Relaxed structures: Fd-3m TiW(100) [bcc (100)] on Fm-3m CoSi2(111)

3 cells of TiW(100) on 5 of CoSi2(111), with [001] along [1-21]; the film is strained by +2.5% and −1.4% in the plane and −0.6% along its normal. The learned potential PET-MAD placed the film on the substrate, for up to three pairs of terminations. DFT then relaxed up to 6 Å on each side of the interface, with the rest of the substrate held and the rest of the film rigid, and the same atoms of each slab alone.

The interface (20 Co, 40 Si, 24 Ti and 24 W atoms), relaxed in r2SCAN+rVV10:
108
Lattice="0 6.5009 0 -9.3832 -3.2504 0 0 0 38.4" pbc="T T F"
Si -5.635 -1.083 7.635
Si -7.512 2.168 7.635
Si -3.759 2.168 7.635
Si -0.005 2.168 7.635
Si -1.882 5.418 7.635
Co -7.511 -0.002 8.252
Co -3.757 -0.002 8.252
Co -0.004 -0.002 8.252
Co -5.634 3.248 8.252
Co -1.881 3.249 8.252
Si -7.51 -2.167 9.029
Si -5.634 1.083 9.029
Si -1.881 1.083 9.029
Si -3.757 4.333 9.029
Si -0.004 4.333 9.029
Si -7.509 0.002 10.553
Si -3.756 0.002 10.553
Si -0.003 0.001 10.553
Si -5.633 3.252 10.553
Si -1.879 3.252 10.553
Co -7.513 -2.167 11.326
Co -5.636 1.084 11.326
Co -1.883 1.084 11.326
Co -3.76 4.334 11.326
Co -0.007 4.334 11.326
Si -5.633 -1.083 12.093
Si -7.51 2.168 12.093
Si -3.757 2.168 12.093
Si -0.004 2.168 12.093
Si -1.88 5.418 12.093
Si -7.499 -2.179 13.625
Si -9.377 1.071 13.62
Si -5.621 1.075 13.622
Si -1.875 1.067 13.626
Si -3.762 4.323 13.622
Co -9.377 -1.087 14.395
Co -5.625 -1.08 14.398
Co -7.493 2.147 14.389
Co -3.753 2.164 14.393
Co -1.882 5.388 14.39
Si -9.381 3.229 15.099
Si -7.503 -0.017 15.178
Si -3.739 -0.003 15.158
Si -1.873 3.221 15.175
Si -5.633 3.252 15.157
Si -9.37 -1.166 16.641
Si -5.616 -1.093 16.634
Si -7.481 2.141 16.643
Si -3.759 2.151 16.626
Si -1.897 5.376 16.637
Co 0 6.434 17.406
Co -7.484 -0.065 17.549
Co -3.728 0.023 17.508
Co -5.629 3.289 17.496
Co -1.898 3.114 17.551
Si -0.031 4.261 17.909
Si -5.581 1.114 18.035
Si -3.756 4.357 18.061
Si -7.63 -2.349 18.404
Si -1.737 0.869 18.443
Ti -5.844 -1.004 19.477
Ti -3.549 2.24 19.492
W -9.359 -0.833 19.616
Ti -9.294 2.544 19.865
W -6.354 2.462 19.975
W -3.134 -0.727 20.056
Ti -1.561 4.006 21.215
Ti -7.788 -2.333 21.274
W -7.839 0.763 21.323
W -1.556 0.87 21.314
Ti -4.732 0.782 21.414
W -4.679 4.03 21.428
Ti -0.009 2.459 22.835
W -6.256 -0.839 22.904
Ti -3.071 -0.832 22.903
Ti -6.294 2.438 22.904
W -3.111 2.431 22.892
W -0.002 5.689 22.882
W -7.835 -2.435 24.478
Ti -7.827 0.804 24.456
W -4.689 0.801 24.506
Ti -1.546 0.814 24.458
Ti -4.692 4.047 24.494
W -1.547 4.05 24.478
W -9.382 -0.82 26.049
Ti -6.255 -0.82 26.049
W -3.126 -0.82 26.049
W -6.254 2.43 26.049
Ti -3.127 2.43 26.049
Ti 0 5.68 26.049
Ti -7.82 -2.445 27.645
W -7.818 0.803 27.609
Ti -4.692 0.806 27.645
W -1.563 0.803 27.609
W -4.691 4.054 27.609
Ti -1.564 4.056 27.645
W -6.254 -0.822 29.213
Ti -3.128 -0.822 29.231
W -9.382 2.429 29.213
Ti -6.256 2.428 29.231
W -3.127 2.429 29.213
Ti 0 2.428 29.231
W -7.816 -2.443 30.552
W -4.688 0.807 30.552
W -1.56 4.058 30.552
Ti -7.822 0.801 30.794
Ti -1.567 0.801 30.794
Ti -4.695 4.052 30.794

The strained slab of Fd-3m TiW(100) [bcc (100)] alone (24 Ti and 24 W atoms), relaxed in r2SCAN+rVV10:
48
Lattice="0 6.5009 0 -9.3832 -3.2504 0 0 0 25.6" pbc="T T F"
Ti -6.265 -0.841 7.326
Ti -3.137 2.41 7.326
Ti -0.009 5.66 7.326
W -3.136 -0.839 7.564
W -6.264 2.411 7.564
W -0.008 2.411 7.564
Ti -7.828 -2.465 8.809
Ti -4.7 0.786 8.809
Ti -1.572 4.036 8.809
W -7.828 0.786 8.862
W -1.572 0.786 8.862
W -4.7 4.036 8.862
W -6.264 -0.839 10.425
Ti -3.136 -0.839 10.401
Ti -6.264 2.411 10.401
W -3.136 2.411 10.425
Ti -0.008 2.411 10.401
W -0.008 5.662 10.425
W -7.827 -2.464 12.017
Ti -7.827 0.787 12.02
W -4.7 0.786 12.017
Ti -1.572 0.787 12.02
Ti -4.699 4.037 12.02
W -1.572 4.037 12.017
Ti -6.264 -0.839 13.581
W -3.135 -0.839 13.58
W -6.263 2.412 13.58
Ti -3.136 2.411 13.581
W -0.008 2.411 13.58
Ti -0.009 5.662 13.581
W -7.827 0.785 15.141
W -1.572 0.785 15.141
W -4.7 4.035 15.141
Ti -7.829 -2.463 15.177
Ti -4.701 0.787 15.177
Ti -1.573 4.038 15.177
W -6.263 -0.84 16.745
W -3.136 2.41 16.745
W -0.008 5.661 16.745
Ti -3.137 -0.841 16.763
Ti -6.265 2.41 16.763
Ti -0.009 2.41 16.763
W -7.825 -2.462 18.084
W -4.697 0.789 18.084
W -1.569 4.039 18.084
Ti -7.831 0.783 18.325
Ti -1.576 0.783 18.325
Ti -4.704 4.033 18.325
